Relaxed point defects in Rb2Zn3O4 (C2/c)

Each is one defect in a periodic cell, named by the atoms that it adds and removes. Nearby atoms may have rearranged, and its site needn't be the most stable one. Unless it was free, the lattice is the bulk crystal's, which may come from another functional.

O in place of one Rb atom (O41Rb19Zn30, charge -1), loosely relaxed in r2SCAN:
90
Lattice="8.7992 3.2457 -5.5102 7.6061 -9.7371 0.1004 -5.2198 3.2457 -11.3215" pbc="T T T"
Zn 10.964 -3.236 -15.268
O 6.866 -0.815 -15.206
Zn 7.732 -2.52 -14.496
O 9.652 -2.197 -14.116
Rb 1.277 4.115 -14.072
Rb 4.672 2.387 -14.035
O 3.892 -1.11 -13.803
O 3.926 5.435 -13.804
Zn 5.812 -0.799 -13.509
O 6.671 -2.494 -12.83
Zn 2.692 0.042 -12.644
Zn 10.318 -3.19 -12.529
O 6.231 0.748 -12.41
O -1.281 4.046 -12.417
Zn -0.482 -0.764 -11.808
Zn 6.996 2.475 -11.764
Zn 7.169 -3.992 -11.685
O 1.453 -1.067 -11.463
O 9.089 -4.312 -11.373
Rb 0.684 2.411 -11.254
Rb 8.249 -0.939 -11.216
Rb 4.141 4.104 -11.209
O 3.338 -5.388 -10.952
O 3.328 1.022 -11.036
Rb 4.043 -2.517 -10.9
O 11.01 -2.386 -10.87
Zn 5.244 0.669 -10.699
Zn 5.258 -5.688 -10.617
O -1.511 -0.801 -10.109
O 6.207 -4.033 -9.976
O 6.113 2.425 -10.024
Zn 2.079 -0.073 -9.872
Zn 9.726 -3.389 -9.715
O -1.89 2.451 -9.684
O 13.377 -4.088 -9.451
O 5.772 -0.787 -9.547
Zn -1.064 0.732 -8.975
Zn 6.622 -2.519 -8.857
Zn 6.583 3.928 -8.853
O 0.874 1.024 -8.665
Rb 0.096 -2.456 -8.602
O 8.561 -2.209 -8.565
Rb 3.586 2.373 -8.451
Rb 7.69 -5.681 -8.321
O 2.822 -0.95 -8.269
Rb 7.722 0.844 -8.337
O 10.34 -4.356 -8.09
Zn 4.65 -7.163 -7.926
Zn 4.739 -0.759 -7.851
Zn 12.255 -3.995 -7.821
O -2.162 0.785 -7.332
O 5.634 -2.43 -7.175
O 13.102 -5.737 -7.102
Zn 1.661 0.092 -7.061
Rb 3.063 -3.497 -7.038
Zn 9.175 -3.135 -6.933
O 5.156 -5.71 -6.758
O 12.674 -2.457 -6.705
O 5.122 0.792 -6.737
O 0.167 -1.047 -6.32
Zn 6.016 -3.998 -6.086
Zn 5.952 2.497 -6.029
O 7.938 -4.318 -5.779
O 7.873 2.276 -5.668
Rb 7.09 -7.472 -5.558
Rb 10.53 -5.707 -5.51
Rb 7.119 -0.834 -5.526
Rb 10.547 0.798 -5.508
O 2.114 0.951 -5.364
O 9.728 -2.233 -5.262
Zn 4.149 -5.806 -5.062
O 0.703 -1.743 -5.091
Zn 4.061 0.657 -5.08
Zn 11.653 -2.518 -5.01
O 4.925 -4.046 -4.443
O 12.474 -7.303 -4.276
Zn 8.514 -3.399 -4.127
Zn 1.145 -0.16 -4.035
O 4.54 -0.781 -3.902
Zn 5.342 -2.517 -3.324
Rb 2.352 -3.784 -3.184
O 7.289 -2.275 -2.973
O -0.287 0.95 -3.035
Rb 6.483 -5.652 -2.764
Rb 9.93 -7.32 -2.614
O 1.615 -0.984 -2.336
Zn 3.548 -0.736 -2.198
O 4.364 -2.476 -1.592
Zn 0.31 0.119 -1.324
Rb 5.872 -7.391 0

O in place of one Rb atom (O41Rb19Zn30, charge -3), relaxed in r2SCAN:
90
Lattice="8.7992 3.2457 -5.5102 7.6061 -9.7371 0.1004 -5.2198 3.2457 -11.3215" pbc="T T T"
Zn 10.928 -3.235 -15.306
O 6.868 -0.715 -15.122
Zn 7.78 -2.401 -14.407
O 9.716 -2.083 -14.09
Rb 4.635 2.434 -14.054
Rb 1.264 4.215 -14.081
O 3.889 -1.124 -13.805
O 3.893 5.466 -13.813
Zn 5.788 -0.762 -13.452
O 6.703 -2.399 -12.728
Zn 2.678 0.039 -12.662
Zn 10.303 -3.155 -12.534
O 6.173 0.809 -12.378
O -1.308 4.047 -12.396
Zn -0.54 -0.765 -11.845
Zn 7.142 -3.963 -11.669
Zn 6.951 2.538 -11.655
O 1.396 -1.06 -11.543
O 9.068 -4.267 -11.371
Rb 0.62 2.394 -11.268
Rb 8.348 -0.715 -11.178
Rb 4.047 4.081 -11.152
O 3.267 1.041 -11.053
O 3.339 -5.42 -10.957
Rb 4.049 -2.524 -11.013
O 11.018 -2.363 -10.894
Zn 5.18 0.706 -10.67
Zn 5.239 -5.696 -10.598
O -1.573 -0.763 -10.138
O 6.204 -4.05 -9.944
Zn 2.005 -0.094 -9.92
O 5.95 2.462 -9.939
Zn 9.735 -3.342 -9.723
O -1.924 2.444 -9.666
O 5.808 -0.784 -9.592
O 13.265 -4.091 -9.437
Zn 6.675 -2.496 -8.895
Zn -1.112 0.722 -8.933
Zn 6.489 3.955 -8.757
O 0.811 0.87 -8.66
O 8.601 -2.118 -8.587
Rb 0.012 -2.32 -8.494
O 2.852 -1.048 -8.476
Rb 7.675 -5.738 -8.264
Rb 7.641 0.948 -8.338
Rb 3.433 2.229 -8.275
O 10.269 -4.354 -8.103
Zn 4.616 -7.178 -7.889
Zn 4.717 -0.838 -7.912
Zn 12.187 -4.013 -7.793
Rb 3.189 -3.661 -7.407
O -2.269 0.787 -7.322
O 5.72 -2.44 -7.197
O 12.936 -5.789 -7.042
Zn 1.687 -0.267 -6.97
Zn 9.158 -3.109 -6.945
O 5.196 -5.734 -6.736
O 12.618 -2.468 -6.693
O 5.139 0.666 -6.713
Zn 6.022 -3.992 -6.073
O 0.02 -0.92 -5.902
Zn 5.832 2.414 -5.941
O 7.954 -4.303 -5.789
O 7.849 2.276 -5.708
O 2.623 -1.621 -5.595
Rb 10.543 0.836 -5.612
Rb 7.154 -7.64 -5.485
Rb 7.131 -0.809 -5.491
O 2.167 1.104 -5.507
Rb 10.557 -5.701 -5.441
O 9.702 -2.207 -5.264
Zn 3.855 -0.034 -5.342
Zn 4.158 -5.811 -5.061
Zn 11.622 -2.488 -4.982
Zn 1.348 -0.583 -4.471
O 5.014 -4.098 -4.397
O 12.561 -7.14 -4.155
Zn 8.51 -3.406 -4.127
O 4.752 -0.719 -3.774
Rb 2.401 -3.645 -3.402
Zn 5.359 -2.526 -3.311
O 7.31 -2.27 -2.971
Rb 9.99 -7.468 -2.789
O 7.091 -8.491 -2.685
Rb 6.504 -5.719 -2.749
O 1.555 -0.881 -2.545
Zn 3.519 -0.698 -2.259
O 4.28 -2.467 -1.612
Zn 0.269 0.184 -1.406
Rb 5.805 -7.407 0.018

O in place of one Rb atom (O41Rb19Zn30, charge -2, atomic moments summing to 0.9 μB), loosely relaxed in r2SCAN:
90
Lattice="8.7992 3.2457 -5.5102 7.6061 -9.7371 0.1004 -5.2198 3.2457 -11.3215" pbc="T T T"
Zn 10.941 -3.246 -15.296
O 6.871 -0.776 -15.163
Zn 7.721 -2.517 -14.484
O 9.652 -2.186 -14.118
Rb 1.27 4.143 -14.098
Rb 4.691 2.391 -14.037
O 3.901 -1.079 -13.801
O 3.906 5.43 -13.81
Zn 5.816 -0.781 -13.466
O 6.685 -2.464 -12.784
Zn 2.681 0.059 -12.659
Zn 10.291 -3.202 -12.539
O 6.264 0.779 -12.376
O -1.325 4.029 -12.415
Zn -0.535 -0.753 -11.834
Zn 7.151 -4.001 -11.689
Zn 7.091 2.503 -11.672
O 1.406 -1.033 -11.519
O 9.07 -4.328 -11.378
Rb 0.633 2.398 -11.271
Rb 8.316 -0.82 -11.19
Rb 4.112 4.067 -11.195
O 3.329 -5.422 -10.956
Rb 4.041 -2.523 -10.991
O 3.315 1.029 -11.044
O 10.974 -2.369 -10.895
Zn 5.24 0.712 -10.681
Zn 5.229 -5.701 -10.603
O -1.558 -0.786 -10.13
O 6.201 -4.06 -9.972
O 6.069 2.463 -9.973
Zn 2.042 -0.086 -9.905
Zn 9.71 -3.393 -9.728
O -1.93 2.436 -9.672
O 5.764 -0.791 -9.568
O 13.267 -4.086 -9.442
Zn -1.096 0.729 -8.968
Zn 6.625 -2.519 -8.893
Zn 6.517 3.968 -8.768
O 0.831 0.965 -8.699
O 8.562 -2.168 -8.592
Rb 0.031 -2.371 -8.502
Rb 3.5 2.308 -8.362
Rb 7.664 -5.731 -8.275
O 2.786 -0.988 -8.345
Rb 7.674 0.902 -8.343
O 10.275 -4.359 -8.093
Zn 4.627 -7.196 -7.894
Zn 4.691 -0.82 -7.868
Zn 12.191 -4.004 -7.795
Rb 3.119 -3.622 -7.294
O -2.174 0.769 -7.307
O 5.653 -2.459 -7.208
Zn 1.599 -0.02 -7.051
O 12.969 -5.757 -7.046
Zn 9.139 -3.124 -6.945
O 5.146 0.73 -6.756
O 5.147 -5.731 -6.742
O 12.624 -2.447 -6.709
Zn 5.99 -4.001 -6.073
O 0.207 -1.024 -5.956
Zn 5.888 2.464 -5.985
O 7.919 -4.296 -5.778
O 7.854 2.271 -5.709
Rb 10.52 0.835 -5.576
Rb 10.515 -5.703 -5.475
Rb 7.098 -0.843 -5.531
O 2.109 1.145 -5.51
Rb 7.089 -7.53 -5.447
O 9.707 -2.222 -5.272
O 2.867 -1.551 -5.326
Zn 3.937 0.423 -5.235
Zn 4.116 -5.808 -5.06
Zn 11.631 -2.517 -5.002
O 4.951 -4.084 -4.413
Zn 1.375 -0.528 -4.442
O 12.466 -7.296 -4.236
Zn 8.5 -3.391 -4.126
O 4.632 -0.733 -3.839
Zn 5.325 -2.526 -3.325
Rb 2.368 -3.779 -3.244
O 7.271 -2.258 -2.975
O 7.121 -8.483 -2.702
Rb 9.902 -7.417 -2.711
Rb 6.471 -5.674 -2.736
O 1.525 -0.904 -2.541
Zn 3.477 -0.718 -2.24
O 4.281 -2.462 -1.618
Zn 0.257 0.182 -1.402
Rb 5.835 -7.384 0.013

O in place of one Zn atom (O41Rb20Zn29, charge -2), relaxed in r2SCAN:
90
Lattice="8.7992 3.2457 -5.5102 7.6061 -9.7371 0.1004 -5.2198 3.2457 -11.3215" pbc="T T T"
Zn 10.877 -3.301 -15.311
O 6.939 -0.788 -15.199
Zn 7.778 -2.486 -14.47
O 9.691 -2.15 -14.143
Rb 4.699 2.389 -13.974
O 4.003 -1.02 -13.901
Rb 1.252 4.003 -13.891
O 11.474 -4.272 -13.688
Zn 5.909 -0.723 -13.513
O 6.729 -2.438 -12.787
Zn 2.807 0.179 -12.749
Zn 10.288 -3.119 -12.523
O 6.408 0.772 -12.384
O -1.242 4.003 -12.38
O 1.42 -1.089 -12.059
Zn -0.54 -0.807 -11.807
Zn 7.133 -3.965 -11.643
Zn 7.128 2.52 -11.646
O 3.502 1.331 -11.418
O 9.059 -4.225 -11.349
Rb 0.671 -4.057 -11.321
Rb 4.032 -2.255 -11.172
Rb 8.307 -0.796 -11.178
Rb 4.081 4.112 -11.159
O 3.328 -5.44 -10.961
Rb 0.763 1.967 -11.019
O 10.927 -2.195 -10.881
Zn 5.234 0.765 -10.766
Zn 5.253 -5.728 -10.641
O 1.524 -1.408 -10.586
O -1.537 -0.716 -10.096
O 6.035 -3.955 -10.004
O 6.071 2.464 -9.97
Zn 9.689 -3.31 -9.728
O -1.949 2.466 -9.628
O 5.637 -0.703 -9.517
O 13.297 -4.024 -9.447
Zn 6.528 -2.427 -8.897
Zn 6.515 3.983 -8.855
Zn -1.072 0.743 -8.834
O 8.468 -2.166 -8.581
Rb 0.196 -2.277 -8.466
Rb 3.429 2.087 -8.535
Rb 7.653 -5.596 -8.408
Rb 3.49 -3.947 -8.365
Rb 7.634 0.882 -8.349
Rb 11.088 -0.88 -8.222
O 0.647 1.337 -8.179
O 10.298 -4.253 -8.106
Zn 4.602 -7.22 -7.869
Zn 12.227 -4.018 -7.786
Zn 4.612 -0.77 -7.778
O 2.758 -1.134 -7.691
O 5.618 -2.439 -7.158
O -2.278 0.765 -7.245
O 13.011 -5.75 -7.11
Zn 9.073 -3.135 -6.944
Zn 1.517 0.124 -6.949
O 5.081 -5.689 -6.757
O 5.137 0.801 -6.697
O 12.64 -2.494 -6.647
Zn 5.955 -3.985 -6.057
Zn 5.928 2.518 -6.041
O 7.896 -4.31 -5.786
Rb 7.091 -7.415 -5.665
O 0.219 -0.988 -5.718
O 7.867 2.261 -5.731
Rb 10.545 -5.72 -5.543
Rb 7.089 -0.773 -5.5
Rb 2.828 -2.405 -5.378
Rb 10.518 0.884 -5.442
O 9.739 -2.178 -5.332
O 2.144 1.079 -5.222
Zn 4.051 -5.751 -5.072
Zn 4.061 0.732 -5.037
Zn 11.655 -2.494 -4.93
O 4.896 -4.044 -4.385
O 12.556 -7.29 -4.217
Zn 8.543 -3.342 -4.185
Zn 0.895 -0.043 -4.137
O 4.53 -0.778 -3.89
Zn 5.351 -2.527 -3.248
O 7.28 -2.237 -3.084
Rb 6.608 -5.708 -2.979
O 7.242 -8.677 -2.878
Rb 9.977 -7.32 -2.602
O 1.542 -0.995 -2.507
Zn 3.486 -0.74 -2.205
O 4.271 -2.486 -1.585
Zn 0.301 0.126 -1.367

O in place of one Zn atom (O41Rb20Zn29, charge -4), relaxed in r2SCAN:
90
Lattice="8.7992 3.2457 -5.5102 7.6061 -9.7371 0.1004 -5.2198 3.2457 -11.3215" pbc="T T T"
O 7.001 2.236 -15.757
Zn 10.913 -3.367 -15.325
O 6.928 -0.905 -15.274
Zn 7.797 -2.519 -14.491
O 9.746 -2.187 -14.178
Rb 4.89 2.326 -14.094
O 4.033 -1.025 -13.99
Rb 1.313 4.011 -14.049
O 3.977 5.442 -13.811
Zn 5.919 -0.769 -13.563
Zn 2.83 0.222 -12.904
O 6.829 -2.401 -12.796
Zn 10.362 -3.148 -12.56
O 1.208 -0.731 -12.542
O -1.273 4.063 -12.476
O 6.514 0.733 -12.44
Zn 7.143 -3.954 -11.696
Zn 7.223 2.521 -11.695
O 3.589 1.231 -11.473
O 9.092 -4.259 -11.442
Zn -0.341 -0.465 -11.383
Rb 4.135 4.01 -11.321
Rb 8.423 -0.789 -11.232
Rb -3.372 0.912 -11.2
Rb 0.862 2.371 -11.234
O 3.342 -5.527 -10.976
O 10.95 -2.212 -10.906
Zn 5.335 0.679 -10.862
Zn 5.294 -5.735 -10.697
Rb 2.867 -1.361 -10.383
O 5.985 -3.937 -10.104
O 6.14 2.389 -10.065
Zn 9.695 -3.338 -9.802
O 0.685 0.142 -9.816
O 13.238 -4.188 -9.578
O -1.783 2.53 -9.635
O 5.538 -0.711 -9.497
Zn 6.454 -2.423 -9.007
Zn 6.508 3.883 -8.909
O 8.422 -2.217 -8.688
Zn -0.535 1.015 -8.691
Rb 3.471 2.031 -8.669
Rb 0.028 -2.223 -8.534
Rb 7.62 -5.491 -8.394
Rb 3.577 -4.045 -8.429
Rb 7.649 0.805 -8.369
O 10.237 -4.355 -8.221
Rb 11.227 -0.97 -8.064
Zn 4.741 -7.263 -7.912
Zn 12.161 -4.195 -7.898
Zn 4.608 -0.822 -7.679
O 2.723 -1.126 -7.64
O 0.964 1.87 -7.619
O -2.011 0.77 -7.352
O 12.992 -5.908 -7.191
O 5.591 -2.512 -7.209
Zn 9.041 -3.196 -7.048
O 5.052 -5.706 -6.762
O 12.729 -2.772 -6.804
Zn 1.603 0.24 -6.83
O 5.079 0.752 -6.665
Zn 5.923 2.427 -6.072
Zn 5.928 -4.006 -6.011
O 7.858 -4.335 -5.837
O 0.294 -1.001 -5.715
O 7.86 2.172 -5.715
Rb 10.441 -5.908 -5.624
Rb 7.079 -0.849 -5.556
Rb 7.068 -7.327 -5.487
Rb 14.574 -4.239 -5.524
O 9.711 -2.257 -5.498
Rb 2.897 -2.45 -5.294
Zn 11.668 -2.67 -5.18
Zn 4.066 -5.791 -5.053
O 2.175 1.078 -4.976
Zn 4.073 0.719 -4.916
O 4.948 -4.121 -4.306
Zn 8.549 -3.358 -4.266
O 12.613 -7.31 -4.234
Zn 0.908 -0.09 -4.079
O 4.597 -0.828 -3.899
O 7.385 -2.095 -3.22
Zn 5.523 -2.804 -2.881
O -0.408 0.963 -2.925
Rb 6.466 -5.908 -2.806
O 1.525 -1.102 -2.492
Rb 9.805 -7.156 -2.329
Zn 3.509 -0.738 -2.282
O 4.198 -2.381 -1.479
Zn 0.314 0.012 -1.357

O in place of one Zn atom (O41Rb20Zn29, charge -1, atomic moments summing to 0.9 μB), loosely relaxed in r2SCAN:
90
Lattice="8.7992 3.2457 -5.5102 7.6061 -9.7371 0.1004 -5.2198 3.2457 -11.3215" pbc="T T T"
Zn 10.881 -3.339 -15.303
O 6.916 -0.824 -15.197
Zn 7.749 -2.535 -14.437
O 9.668 -2.202 -14.132
Rb 4.73 2.438 -13.979
Rb 1.254 4.031 -13.945
O 3.965 -1.012 -13.846
O 3.892 5.455 -13.783
Zn 5.902 -0.717 -13.518
O 6.702 -2.449 -12.774
Zn 2.881 0.26 -12.745
Zn 10.31 -3.137 -12.511
O 6.391 0.773 -12.386
O -1.261 4.027 -12.411
Zn -0.709 -0.698 -11.773
O 1.313 -0.674 -11.755
Zn 7.148 2.524 -11.657
Zn 7.156 -3.976 -11.639
O 9.075 -4.25 -11.342
O 3.51 1.33 -11.343
Rb 4.248 -2.305 -11.207
Rb 8.322 -0.8 -11.187
Rb 0.725 2.179 -11.068
Rb 4.123 4.134 -11.145
O 3.335 -5.477 -10.954
O 1.594 -1.796 -10.973
O 10.943 -2.21 -10.872
Zn 5.269 -5.729 -10.652
Zn 5.268 0.777 -10.738
O 6.089 -3.982 -9.977
O -1.549 -0.733 -10.037
O 6.108 2.461 -9.976
Zn 9.688 -3.318 -9.722
O -1.94 2.467 -9.636
O 5.677 -0.708 -9.517
O 13.338 -3.997 -9.414
Zn 6.554 -2.447 -8.857
Zn 6.52 3.982 -8.854
Zn -1.065 0.777 -8.829
O 8.478 -2.163 -8.563
Rb 0.191 -2.302 -8.509
Rb 3.418 2.113 -8.542
Rb 3.5 -4 -8.41
Rb 7.654 -5.603 -8.345
Rb 11.085 -0.861 -8.269
Rb 7.657 0.871 -8.348
O 0.67 1.335 -8.227
O 10.319 -4.227 -8.088
Zn 4.623 -7.206 -7.863
Zn 12.239 -3.995 -7.779
O 2.732 -1.104 -7.836
Zn 4.606 -0.771 -7.835
O 5.554 -2.446 -7.166
O -2.241 0.793 -7.221
O 12.971 -5.778 -7.141
Zn 1.494 0.127 -6.979
Zn 9.093 -3.126 -6.927
O 5.08 -5.674 -6.75
O 5.105 0.765 -6.717
O 12.708 -2.47 -6.618
Zn 5.894 2.471 -6.076
Zn 5.949 -3.979 -6.046
O 7.889 -4.271 -5.776
O 0.244 -1.028 -5.769
O 7.837 2.269 -5.739
Rb 7.082 -7.352 -5.572
Rb 10.516 -5.742 -5.571
Rb 14.58 -4.291 -5.461
Rb 2.888 -2.407 -5.474
Rb 7.076 -0.799 -5.52
Rb 10.485 0.901 -5.441
O 9.753 -2.183 -5.304
O 2.131 1.035 -5.258
Zn 4.073 -5.741 -5.053
Zn 4.047 0.721 -5.047
Zn 11.655 -2.527 -4.929
O 4.922 -4.043 -4.353
O 12.525 -7.292 -4.248
Zn 8.53 -3.341 -4.162
Zn 0.881 -0.083 -4.166
O 4.521 -0.783 -3.901
Zn 5.352 -2.503 -3.25
O 7.283 -2.214 -3.046
O 7.248 -8.696 -2.89
Rb 9.949 -7.332 -2.652
Rb 6.519 -5.66 -2.697
O 1.528 -1.015 -2.524
Zn 3.456 -0.712 -2.233
O 4.256 -2.443 -1.593
Zn 0.305 0.118 -1.375

O in place of one Zn atom (O41Rb20Zn29, charge -3, atomic moments summing to 0.9 μB), relaxed in r2SCAN:
90
Lattice="8.7992 3.2457 -5.5102 7.6061 -9.7371 0.1004 -5.2198 3.2457 -11.3215" pbc="T T T"
Rb 5.362 4.127 -16.739
Zn 10.911 -3.329 -15.337
O 6.927 -0.832 -15.238
Zn 7.8 -2.474 -14.513
O 9.74 -2.153 -14.191
O 4.013 -1.027 -13.961
Rb 4.791 2.285 -14.036
Rb 1.292 4.043 -14.026
O 3.942 5.466 -13.81
Zn 5.892 -0.776 -13.521
O 6.823 -2.416 -12.808
Zn 2.7 0.102 -12.817
Zn 10.315 -3.13 -12.563
O -1.252 4.038 -12.456
O 6.497 0.73 -12.42
O 1.361 -1.147 -12.216
Zn 7.136 -3.953 -11.685
Zn 7.191 2.503 -11.699
Zn -0.32 -0.638 -11.52
O 3.546 1.204 -11.472
O 9.082 -4.253 -11.415
Rb 4.126 4.046 -11.276
Rb 8.362 -0.811 -11.181
Rb 0.859 2.356 -11.204
O 3.353 -5.505 -10.987
O 10.938 -2.207 -10.916
Zn 5.304 0.714 -10.843
Zn 5.29 -5.74 -10.69
Rb 3.123 -1.543 -10.342
O -1.71 -0.872 -10.174
O 6.009 -3.951 -10.069
O 6.112 2.438 -10.049
O 0.722 0.07 -9.86
Zn 9.711 -3.342 -9.778
O -1.839 2.478 -9.658
O 13.252 -4.111 -9.52
O 5.624 -0.673 -9.475
Zn 6.494 -2.42 -8.984
Zn -0.803 0.803 -8.897
Zn 6.505 3.938 -8.892
O 8.456 -2.212 -8.652
Rb 3.497 2.062 -8.607
Rb 0.091 -2.308 -8.495
Rb 7.636 -5.552 -8.397
Rb 3.607 -4.107 -8.365
Rb 7.658 0.866 -8.37
O 10.273 -4.329 -8.173
Rb 11.193 -0.93 -8.132
Zn 4.702 -7.281 -7.905
O 0.836 1.61 -7.909
Zn 12.198 -4.094 -7.824
O 2.781 -1.132 -7.663
Zn 4.668 -0.8 -7.658
O -2.109 0.719 -7.375
O 5.633 -2.494 -7.196
O 13.019 -5.824 -7.148
Zn 9.06 -3.184 -7.011
Zn 1.581 0.16 -6.884
O 5.104 -5.742 -6.753
O 12.69 -2.611 -6.73
O 5.124 0.777 -6.643
Zn 5.963 -4.013 -6.041
Zn 5.935 2.484 -6.048
O 7.886 -4.352 -5.816
O 0.273 -0.99 -5.722
O 7.871 2.197 -5.723
Rb 7.087 -7.428 -5.606
Rb 10.505 -5.815 -5.552
Rb 7.13 -0.818 -5.542
Rb 2.821 -2.447 -5.35
O 9.71 -2.229 -5.432
Zn 4.053 -5.776 -5.078
Zn 11.66 -2.573 -5.081
O 2.163 1.09 -5.098
Zn 4.064 0.74 -4.943
O 4.889 -4.058 -4.39
O 12.592 -7.294 -4.223
Zn 8.549 -3.366 -4.232
Zn 0.926 -0.054 -4.103
O 4.553 -0.825 -3.9
Zn 5.388 -2.579 -3.174
O 7.313 -2.19 -3.158
Rb 6.547 -5.763 -2.994
O 7.219 -8.743 -2.855
O 1.544 -1.069 -2.505
Rb 9.806 -7.164 -2.331
Zn 3.497 -0.758 -2.225
O 4.309 -2.447 -1.526
Zn 0.309 0.045 -1.37
Rb 5.874 -7.337 -0.085

Rb in place of one O atom (O39Rb21Zn30, charge +1), loosely relaxed in r2SCAN:
90
Lattice="8.7992 3.2457 -5.5102 7.6061 -9.7371 0.1004 -5.2198 3.2457 -11.3215" pbc="T T T"
Zn 10.888 -3.373 -15.315
O 6.882 -0.778 -15.151
Zn 7.728 -2.495 -14.459
O 9.653 -2.237 -14.152
Rb 4.697 2.413 -13.991
Rb 1.168 4.16 -14.032
O 3.918 -1.032 -13.754
O 3.76 5.282 -13.833
Zn 5.851 -0.751 -13.476
O 6.673 -2.479 -12.787
Zn 2.705 0.055 -12.597
Zn 10.3 -3.19 -12.518
O 6.282 0.783 -12.357
O -1.329 3.97 -12.418
Zn -0.533 -0.799 -11.759
Zn 7.118 -4.007 -11.659
Rb 0.585 2.083 -11.625
Zn 7.114 2.504 -11.637
O 1.412 -0.996 -11.438
O 9.044 -4.272 -11.296
Rb 0.638 -4.109 -11.229
Rb 4.077 -2.406 -11.231
Rb 8.261 -0.822 -11.205
Rb 4.124 4.008 -11.156
O 3.285 -5.457 -10.969
O 3.289 1.043 -10.966
O 10.875 -2.16 -10.917
Zn 5.204 -5.765 -10.665
Zn 5.23 0.729 -10.713
O -1.567 -0.726 -10.075
O 6.002 -3.958 -10.041
O 6.093 2.43 -9.95
Zn 2.071 -0.102 -9.795
Zn 9.697 -3.192 -9.721
O 13.275 -4.03 -9.472
O 5.61 -0.751 -9.512
O -2.036 2.564 -9.453
Rb 8.996 -6.08 -9.165
Zn 6.51 -2.405 -8.956
Zn -1.149 0.827 -8.927
Zn 6.531 4.008 -8.86
O 0.817 1.005 -8.645
Rb 0.002 -2.317 -8.467
O 8.401 -2.184 -8.537
Rb 3.325 -3.968 -8.429
Rb 11.108 -0.945 -8.274
Rb 7.69 0.83 -8.342
Rb 3.827 2.122 -8.293
O 2.731 -1 -8.14
O 10.322 -4.112 -8.037
Rb 6.583 -5.189 -7.838
Zn 12.27 -3.98 -7.788
Zn 4.661 -0.811 -7.763
Zn 4.413 -7.24 -7.616
O 5.5 -2.538 -7.177
O -2.166 0.777 -7.235
O 13.08 -5.732 -7.075
Zn 1.474 0.104 -7.001
Zn 9.036 -3.096 -6.883
O 12.706 -2.506 -6.596
O 5.22 0.676 -6.625
Zn 5.962 2.515 -5.996
O 0.242 -1.008 -5.84
O 7.871 2.226 -5.756
O 7.79 -4.181 -5.638
Zn 5.948 -3.545 -5.637
Rb 7.102 -7.411 -5.506
Rb 10.536 -5.616 -5.512
Rb 2.8 -2.413 -5.511
Rb 10.514 0.885 -5.463
Zn 4.065 -5.9 -5.415
Rb 7.217 -0.698 -5.423
O 2.134 1.018 -5.372
O 9.709 -2.208 -5.242
Zn 4.051 0.717 -5.039
Zn 11.633 -2.489 -4.941
O 12.451 -7.261 -4.276
O 4.76 -4.097 -4.325
Zn 0.871 -0.093 -4.202
Zn 8.543 -3.32 -4.033
O 4.486 -0.817 -3.914
Zn 5.271 -2.529 -3.209
O 7.265 -8.677 -2.945
O 7.2 -2.265 -2.893
Rb 9.933 -7.338 -2.684
Rb 6.421 -5.653 -2.735
O 1.473 -1.021 -2.574
Zn 3.372 -0.751 -2.284
O 4.12 -2.564 -1.622
Zn 0.269 0.127 -1.402

Rb in place of one O atom (O39Rb21Zn30, charge +3), loosely relaxed in r2SCAN:
90
Lattice="8.7992 3.2457 -5.5102 7.6061 -9.7371 0.1004 -5.2198 3.2457 -11.3215" pbc="T T T"
Zn 10.828 -3.297 -15.354
O 6.894 -0.784 -15.179
Zn 7.724 -2.504 -14.47
O 9.658 -2.202 -14.139
Rb 1.174 4.155 -13.992
Rb 4.658 2.16 -13.947
O 3.954 -1.057 -13.809
O 3.791 5.416 -13.807
Zn 5.883 -0.781 -13.485
O 6.717 -2.491 -12.763
Zn 2.687 0.009 -12.638
Zn 10.226 -3.126 -12.511
O -1.279 4.012 -12.401
O 6.319 0.732 -12.328
Zn -0.478 -0.78 -11.787
Zn 7.122 -3.992 -11.587
Zn 7.13 2.447 -11.614
O 1.448 -1.058 -11.441
Rb 0.696 2.26 -11.379
O 9.069 -4.218 -11.304
Rb 0.598 -4.081 -11.257
Rb 4.247 -2.396 -11.301
Rb 8.277 -0.829 -11.144
Rb 4.06 4.062 -11.128
O 3.333 0.986 -11.038
O 3.318 -5.439 -10.941
O 10.997 -2.163 -10.934
Zn 5.23 -5.764 -10.693
Zn 5.245 0.698 -10.669
O -1.571 -0.765 -10.12
O 6.054 2.447 -9.981
O 6.111 -4.111 -9.85
Zn 2.128 -0.108 -9.83
Zn 9.704 -3.256 -9.718
O -1.916 2.483 -9.55
O 13.386 -4.046 -9.508
O 5.69 -0.82 -9.518
Zn -0.967 0.698 -9.003
Zn 6.578 3.939 -8.851
Zn 6.551 -2.489 -8.835
Rb 2.963 -3.595 -8.702
O 0.897 1.047 -8.671
Rb 8.16 -5.757 -8.619
O 8.468 -2.19 -8.543
Rb -0.075 -2.325 -8.43
Rb 7.671 0.869 -8.358
Rb 3.612 2.294 -8.367
Zn -3.218 1.802 -8.318
O 2.758 -0.944 -8.153
Rb 10.992 -0.751 -8.206
O 10.382 -4.201 -8.121
Zn 12.29 -4.018 -7.765
Zn 4.693 -0.728 -7.818
Rb 5.222 -5.324 -7.454
O -2.08 0.717 -7.298
O 13.102 -5.708 -7.11
O 5.451 -2.51 -7.127
Zn 1.513 0.115 -7.009
Zn 9.114 -3.138 -6.938
O 12.688 -2.45 -6.699
O 5.183 0.77 -6.705
Zn 5.952 2.526 -6.046
O 7.833 -4.339 -5.814
O 0.258 -0.984 -5.85
O 7.881 2.266 -5.762
Rb 7.156 -7.417 -5.557
Zn 6.172 -3.416 -5.626
Rb 10.563 -5.662 -5.517
Rb 2.887 -2.352 -5.54
Rb 10.525 0.86 -5.52
Rb 7.237 -0.587 -5.431
O 2.156 1.02 -5.372
O 9.71 -2.271 -5.284
Zn 4.082 0.734 -5.069
Zn 11.65 -2.519 -5.009
Zn 3.89 -5.694 -4.618
O 4.89 -4.071 -4.385
O 12.512 -7.267 -4.28
Zn 0.918 -0.102 -4.202
Zn 8.565 -3.433 -4.129
O 4.527 -0.791 -3.918
Zn 5.315 -2.479 -3.179
O 7.288 -8.691 -2.959
O 7.245 -2.36 -3.006
Rb 9.984 -7.37 -2.714
Rb 6.568 -5.711 -2.707
O 1.533 -0.994 -2.551
Zn 3.447 -0.72 -2.254
O 4.233 -2.49 -1.571
Zn 0.3 0.147 -1.403
